Relaxed structures from a DFT study of Ta(HBr)NBr4 adsorbed on N-terminated ε-TaN(10-11)

They can include metastable forms and reference structures, such as a clean host or a free molecule. Learned potentials proposed many of the starting structures, and made any amorphous part.

A slab (Br5HN49Ta49), relaxed in rev-vdW-DF2 with the first 56 atoms held:
104
Lattice="10.7408 0 0 0 10.4199 0 0 0 27.5" pbc="T T F"
N 3.712 1.023 6
N 9.083 3.628 6
N 3.712 6.233 6
N 9.083 8.838 6
Ta 5.541 0 6.553
Ta 0.17 2.605 6.553
Ta 5.541 5.21 6.553
Ta 0.17 7.815 6.553
Ta 2.224 0 6.961
N 7.594 0.559 6.961
Ta 7.594 2.605 6.961
N 2.224 3.164 6.961
Ta 2.224 5.21 6.961
N 7.594 5.769 6.961
Ta 7.594 7.815 6.961
N 2.224 8.374 6.961
Ta 9.648 0 7.369
Ta 4.277 2.605 7.369
Ta 9.648 5.21 7.369
Ta 4.277 7.815 7.369
N 0.735 1.023 7.922
N 6.106 3.628 7.922
N 0.735 6.233 7.922
N 6.106 8.838 7.922
N 5.292 1.023 8.447
N 10.662 3.628 8.447
N 5.292 6.233 8.447
N 10.662 8.838 8.447
Ta 7.12 0 9
Ta 1.75 2.605 9
Ta 7.12 5.21 9
Ta 1.75 7.815 9
Ta 3.803 0 9.408
N 9.174 0.559 9.408
Ta 9.174 2.605 9.408
N 3.803 3.164 9.408
Ta 3.803 5.21 9.408
N 9.174 5.769 9.408
Ta 9.174 7.815 9.408
N 3.803 8.374 9.408
Ta 0.486 0 9.816
Ta 5.857 2.605 9.816
Ta 0.486 5.21 9.816
Ta 5.857 7.815 9.816
N 2.315 1.023 10.369
N 7.685 3.628 10.369
N 2.315 6.233 10.369
N 7.685 8.838 10.369
N 6.872 1.023 10.894
N 1.501 3.628 10.894
N 6.872 6.233 10.894
N 1.501 8.838 10.894
Ta 8.7 0 11.447
Ta 3.33 2.605 11.447
Ta 8.7 5.21 11.447
Ta 3.33 7.815 11.447
Ta 0.017 7.798 11.838
N 0.002 0.554 11.861
Ta 0.017 2.593 11.857
N 5.386 3.155 11.862
Ta 5.394 5.196 11.851
N 0.006 5.757 11.85
N 5.386 8.368 11.86
Ta 5.386 10.41 11.853
Ta 2.055 -0.001 12.265
Ta 7.441 2.603 12.272
Ta 2.066 5.21 12.26
Ta 7.451 7.815 12.27
N 3.892 1.023 12.799
N 9.265 3.624 12.799
N 3.907 6.229 12.796
N 9.285 8.834 12.803
N 3.048 3.615 13.319
N 3.054 8.819 13.331
N 8.397 0.983 13.384
N 8.421 6.22 13.358
Ta 4.971 2.63 13.933
Ta 10.34 5.199 13.924
Ta 4.984 7.835 13.936
Ta 10.342 10.387 13.933
Ta 1.514 7.773 14.225
N 1.616 0.599 14.309
Ta 1.519 2.616 14.255
N 6.991 3.196 14.316
Ta 6.868 5.208 14.267
N 1.632 5.769 14.315
N 6.988 8.426 14.277
Ta 6.807 10.416 14.258
Ta 3.699 0.04 14.604
Ta 3.729 5.239 14.598
Ta 9.046 2.639 14.656
Ta 9.085 7.813 14.693
N 0.029 3.58 15.12
N 0.054 8.731 15.088
N 5.318 0.994 15.153
N 5.373 6.185 15.153
N 9.682 0.967 15.764
Br 8.633 8.15 17.261
Ta 9.599 0.434 17.51
Br 7.139 0.796 17.886
Br 1.082 9.8 17.981
Br 10.188 2.569 18.569
Br 9.124 9.825 20.584
H 10.466 9.343 20.762

A slab (Br5HN49Ta49), relaxed in rev-vdW-DF2 with the first 56 atoms held:
104
Lattice="10.7408 0 0 0 10.4199 0 0 0 27.5" pbc="T T F"
N 3.712 1.023 6
N 9.083 3.628 6
N 3.712 6.233 6
N 9.083 8.838 6
Ta 5.541 0 6.553
Ta 0.17 2.605 6.553
Ta 5.541 5.21 6.553
Ta 0.17 7.815 6.553
Ta 2.224 0 6.961
N 7.594 0.559 6.961
Ta 7.594 2.605 6.961
N 2.224 3.164 6.961
Ta 2.224 5.21 6.961
N 7.594 5.769 6.961
Ta 7.594 7.815 6.961
N 2.224 8.374 6.961
Ta 9.648 0 7.369
Ta 4.277 2.605 7.369
Ta 9.648 5.21 7.369
Ta 4.277 7.815 7.369
N 0.735 1.023 7.922
N 6.106 3.628 7.922
N 0.735 6.233 7.922
N 6.106 8.838 7.922
N 5.292 1.023 8.447
N 10.662 3.628 8.447
N 5.292 6.233 8.447
N 10.662 8.838 8.447
Ta 7.12 0 9
Ta 1.75 2.605 9
Ta 7.12 5.21 9
Ta 1.75 7.815 9
Ta 3.803 0 9.408
N 9.174 0.559 9.408
Ta 9.174 2.605 9.408
N 3.803 3.164 9.408
Ta 3.803 5.21 9.408
N 9.174 5.769 9.408
Ta 9.174 7.815 9.408
N 3.803 8.374 9.408
Ta 0.486 0 9.816
Ta 5.857 2.605 9.816
Ta 0.486 5.21 9.816
Ta 5.857 7.815 9.816
N 2.315 1.023 10.369
N 7.685 3.628 10.369
N 2.315 6.233 10.369
N 7.685 8.838 10.369
N 6.872 1.023 10.894
N 1.501 3.628 10.894
N 6.872 6.233 10.894
N 1.501 8.838 10.894
Ta 8.7 0 11.447
Ta 3.33 2.605 11.447
Ta 8.7 5.21 11.447
Ta 3.33 7.815 11.447
Ta 0.019 2.599 11.85
Ta 5.39 5.193 11.847
N 0.012 0.557 11.857
N 5.376 3.149 11.862
N 0.02 5.768 11.864
Ta 0.015 7.809 11.851
N 5.377 8.363 11.865
Ta 5.385 10.409 11.854
Ta 2.07 0.012 12.256
Ta 7.435 2.602 12.263
Ta 2.085 5.21 12.277
Ta 7.428 7.812 12.269
N 3.894 1.015 12.824
N 9.275 3.629 12.798
N 3.915 6.227 12.813
N 9.268 8.838 12.798
N 8.415 1.007 13.323
N 8.429 6.212 13.335
N 3.033 8.847 13.276
N 3.054 3.608 13.357
Ta 10.341 0.016 13.934
Ta 4.972 2.582 13.937
Ta 10.366 5.244 13.937
Ta 4.944 7.788 13.928
Ta 6.884 5.176 14.239
N 1.607 0.596 14.282
Ta 1.488 2.607 14.26
N 7 3.165 14.321
N 1.646 5.828 14.307
Ta 1.534 7.831 14.307
N 6.968 8.389 14.32
Ta 6.879 10.404 14.255
Ta 9.1 2.635 14.595
Ta 9.102 7.852 14.601
Ta 3.732 5.181 14.696
Ta 3.622 10.412 14.716
N 5.377 0.912 15.123
N 5.419 6.139 15.105
N 10.737 8.804 15.142
N 0.002 3.583 15.152
N 3.517 8.364 15.595
Br 3.263 5.553 17.33
Br 3.086 0.461 17.413
Ta 3.398 8.296 17.443
Br 5.821 8.32 18.001
Br 1.009 8.094 18.2
Br 3.652 8.04 20.639
H 2.251 7.939 20.953

A slab (Br5HN49Ta49), relaxed in rev-vdW-DF2 with the first 56 atoms held:
104
Lattice="10.7408 0 0 0 10.4199 0 0 0 27.5" pbc="T T F"
N 3.712 1.023 6
N 9.083 3.628 6
N 3.712 6.233 6
N 9.083 8.838 6
Ta 5.541 0 6.553
Ta 0.17 2.605 6.553
Ta 5.541 5.21 6.553
Ta 0.17 7.815 6.553
Ta 2.224 0 6.961
N 7.594 0.559 6.961
Ta 7.594 2.605 6.961
N 2.224 3.164 6.961
Ta 2.224 5.21 6.961
N 7.594 5.769 6.961
Ta 7.594 7.815 6.961
N 2.224 8.374 6.961
Ta 9.648 0 7.369
Ta 4.277 2.605 7.369
Ta 9.648 5.21 7.369
Ta 4.277 7.815 7.369
N 0.735 1.023 7.922
N 6.106 3.628 7.922
N 0.735 6.233 7.922
N 6.106 8.838 7.922
N 5.292 1.023 8.447
N 10.662 3.628 8.447
N 5.292 6.233 8.447
N 10.662 8.838 8.447
Ta 7.12 0 9
Ta 1.75 2.605 9
Ta 7.12 5.21 9
Ta 1.75 7.815 9
Ta 3.803 0 9.408
N 9.174 0.559 9.408
Ta 9.174 2.605 9.408
N 3.803 3.164 9.408
Ta 3.803 5.21 9.408
N 9.174 5.769 9.408
Ta 9.174 7.815 9.408
N 3.803 8.374 9.408
Ta 0.486 0 9.816
Ta 5.857 2.605 9.816
Ta 0.486 5.21 9.816
Ta 5.857 7.815 9.816
N 2.315 1.023 10.369
N 7.685 3.628 10.369
N 2.315 6.233 10.369
N 7.685 8.838 10.369
N 6.872 1.023 10.894
N 1.501 3.628 10.894
N 6.872 6.233 10.894
N 1.501 8.838 10.894
Ta 8.7 0 11.447
Ta 3.33 2.605 11.447
Ta 8.7 5.21 11.447
Ta 3.33 7.815 11.447
Ta 5.389 5.203 11.85
Ta 0.02 7.798 11.847
N 0.007 0.548 11.865
Ta 0.014 2.594 11.854
N 5.383 3.162 11.857
N 0.005 5.753 11.862
N 5.391 8.373 11.864
Ta 5.386 10.414 11.852
Ta 7.441 2.617 12.256
Ta 2.065 5.207 12.263
Ta 7.455 7.815 12.277
Ta 2.058 10.417 12.269
N 3.898 1.023 12.799
N 9.265 3.619 12.824
N 3.905 6.234 12.798
N 9.286 8.832 12.813
N 8.402 1.032 13.276
N 3.045 3.612 13.323
N 3.058 8.817 13.335
N 8.424 6.213 13.357
Ta 4.971 2.621 13.934
Ta 10.342 5.186 13.937
Ta 4.995 7.849 13.937
Ta 10.315 10.392 13.928
Ta 1.513 7.781 14.238
Ta 6.903 0.016 14.307
N 1.598 0.574 14.32
Ta 1.509 2.588 14.255
N 6.977 3.201 14.282
Ta 6.858 5.212 14.26
N 1.63 5.769 14.321
N 7.017 8.433 14.307
Ta 3.731 0.037 14.601
Ta 3.73 5.239 14.595
Ta 8.992 2.598 14.717
Ta 9.102 7.786 14.695
N 5.366 0.989 15.143
N 0.006 3.517 15.123
N 0.049 8.744 15.106
N 5.372 6.189 15.152
N 8.898 0.551 15.595
Br 8.631 8.162 17.328
Ta 8.768 0.485 17.442
Br 8.452 3.07 17.411
Br 0.447 0.518 18.006
Br 6.378 0.285 18.202
Br 8.718 0.166 20.615
H 10.117 0.204 20.959

A slab (Br5HN49Ta49), relaxed in rev-vdW-DF2 with the first 56 atoms held:
104
Lattice="10.7408 0 0 0 10.4199 0 0 0 27.5" pbc="T T F"
N 3.712 1.023 6
N 9.083 3.628 6
N 3.712 6.233 6
N 9.083 8.838 6
Ta 5.541 0 6.553
Ta 0.17 2.605 6.553
Ta 5.541 5.21 6.553
Ta 0.17 7.815 6.553
Ta 2.224 0 6.961
N 7.594 0.559 6.961
Ta 7.594 2.605 6.961
N 2.224 3.164 6.961
Ta 2.224 5.21 6.961
N 7.594 5.769 6.961
Ta 7.594 7.815 6.961
N 2.224 8.374 6.961
Ta 9.648 0 7.369
Ta 4.277 2.605 7.369
Ta 9.648 5.21 7.369
Ta 4.277 7.815 7.369
N 0.735 1.023 7.922
N 6.106 3.628 7.922
N 0.735 6.233 7.922
N 6.106 8.838 7.922
N 5.292 1.023 8.447
N 10.662 3.628 8.447
N 5.292 6.233 8.447
N 10.662 8.838 8.447
Ta 7.12 0 9
Ta 1.75 2.605 9
Ta 7.12 5.21 9
Ta 1.75 7.815 9
Ta 3.803 0 9.408
N 9.174 0.559 9.408
Ta 9.174 2.605 9.408
N 3.803 3.164 9.408
Ta 3.803 5.21 9.408
N 9.174 5.769 9.408
Ta 9.174 7.815 9.408
N 3.803 8.374 9.408
Ta 0.486 0 9.816
Ta 5.857 2.605 9.816
Ta 0.486 5.21 9.816
Ta 5.857 7.815 9.816
N 2.315 1.023 10.369
N 7.685 3.628 10.369
N 2.315 6.233 10.369
N 7.685 8.838 10.369
N 6.872 1.023 10.894
N 1.501 3.628 10.894
N 6.872 6.233 10.894
N 1.501 8.838 10.894
Ta 8.7 0 11.447
Ta 3.33 2.605 11.447
Ta 8.7 5.21 11.447
Ta 3.33 7.815 11.447
Ta 5.386 5.2 11.845
Ta 0.018 7.796 11.841
N 0.004 0.563 11.851
Ta 0.013 2.599 11.862
N 5.39 3.16 11.86
N 0.007 5.756 11.85
N 5.381 8.364 11.853
Ta 5.394 10.408 11.853
Ta 7.449 2.605 12.279
Ta 2.062 5.207 12.26
Ta 7.442 7.811 12.257
Ta 2.067 10.418 12.26
N 3.909 1.022 12.793
N 9.258 3.623 12.816
N 3.897 6.227 12.793
N 9.284 8.83 12.806
N 3.039 3.605 13.327
N 8.421 6.227 13.344
N 3.048 8.817 13.333
N 8.413 0.988 13.434
Ta 4.981 2.63 13.93
Ta 10.33 5.21 13.923
Ta 4.964 7.827 13.927
Ta 10.377 10.395 13.923
Ta 1.499 7.779 14.239
N 1.656 0.599 14.293
Ta 1.499 2.62 14.26
N 6.965 3.237 14.26
Ta 6.858 5.234 14.258
N 1.623 5.773 14.31
N 6.971 8.381 14.255
Ta 6.827 10.385 14.278
Ta 3.724 0.042 14.597
Ta 3.719 5.238 14.599
Ta 9.019 2.657 14.734
Ta 9.056 7.852 14.656
N 0.016 3.613 15.118
N 0.03 8.725 15.117
N 5.345 0.988 15.163
N 5.355 6.189 15.158
N 10.001 0.985 15.718
Br 8.012 9.273 17.041
Br 7.827 2.582 17.212
Ta 9.774 0.835 17.506
Br 0.662 9.55 18.243
Br 0.375 2.694 18.536
Br 8.584 0.689 20.404
H 9.598 1.726 20.465

A slab (Br5HN49Ta49), relaxed in rev-vdW-DF2 with the first 56 atoms held:
104
Lattice="10.7408 0 0 0 10.4199 0 0 0 27.5" pbc="T T F"
N 3.712 1.023 6
N 9.083 3.628 6
N 3.712 6.233 6
N 9.083 8.838 6
Ta 5.541 0 6.553
Ta 0.17 2.605 6.553
Ta 5.541 5.21 6.553
Ta 0.17 7.815 6.553
Ta 2.224 0 6.961
N 7.594 0.559 6.961
Ta 7.594 2.605 6.961
N 2.224 3.164 6.961
Ta 2.224 5.21 6.961
N 7.594 5.769 6.961
Ta 7.594 7.815 6.961
N 2.224 8.374 6.961
Ta 9.648 0 7.369
Ta 4.277 2.605 7.369
Ta 9.648 5.21 7.369
Ta 4.277 7.815 7.369
N 0.735 1.023 7.922
N 6.106 3.628 7.922
N 0.735 6.233 7.922
N 6.106 8.838 7.922
N 5.292 1.023 8.447
N 10.662 3.628 8.447
N 5.292 6.233 8.447
N 10.662 8.838 8.447
Ta 7.12 0 9
Ta 1.75 2.605 9
Ta 7.12 5.21 9
Ta 1.75 7.815 9
Ta 3.803 0 9.408
N 9.174 0.559 9.408
Ta 9.174 2.605 9.408
N 3.803 3.164 9.408
Ta 3.803 5.21 9.408
N 9.174 5.769 9.408
Ta 9.174 7.815 9.408
N 3.803 8.374 9.408
Ta 0.486 0 9.816
Ta 5.857 2.605 9.816
Ta 0.486 5.21 9.816
Ta 5.857 7.815 9.816
N 2.315 1.023 10.369
N 7.685 3.628 10.369
N 2.315 6.233 10.369
N 7.685 8.838 10.369
N 6.872 1.023 10.894
N 1.501 3.628 10.894
N 6.872 6.233 10.894
N 1.501 8.838 10.894
Ta 8.7 0 11.447
Ta 3.33 2.605 11.447
Ta 8.7 5.21 11.447
Ta 3.33 7.815 11.447
N 0.014 0.558 11.837
Ta 5.388 5.205 11.848
Ta 0.02 7.794 11.845
Ta 5.387 10.419 11.848
Ta 0.007 2.604 11.857
N 5.385 3.164 11.857
N 0.004 5.754 11.86
N 5.389 8.38 11.863
Ta 2.071 0.001 12.263
Ta 7.441 2.606 12.268
Ta 2.059 5.2 12.266
Ta 7.453 7.819 12.278
N 3.902 1.024 12.793
N 9.254 3.634 12.812
N 3.898 6.234 12.799
N 9.284 8.829 12.793
N 8.443 0.983 13.31
N 3.037 3.605 13.336
N 3.051 8.812 13.335
N 8.418 6.218 13.378
Ta 4.974 2.633 13.936
Ta 10.333 5.192 13.939
Ta 4.996 7.859 13.94
Ta 10.388 10.404 13.877
Ta 1.506 7.781 14.241
N 1.643 0.601 14.31
Ta 1.468 2.607 14.265
N 6.972 3.216 14.284
Ta 6.843 5.211 14.258
N 1.616 5.765 14.325
N 7 8.466 14.281
Ta 6.891 0.046 14.358
Ta 3.734 0.039 14.599
Ta 3.722 5.248 14.595
Ta 9.041 2.526 14.674
Ta 9.09 7.842 14.702
N 0.048 8.791 15.099
N 5.318 1.028 15.167
N 10.696 3.533 15.164
N 5.362 6.199 15.151
N 8.188 0.991 15.915
Br 8.464 8.093 17.234
Ta 8.356 0.579 17.69
Br 0.1 0.339 17.858
Br 6.04 10.355 18.343
Br 8.282 2.868 18.592
Br 8.649 9.909 20.692
H 10.086 9.973 20.738
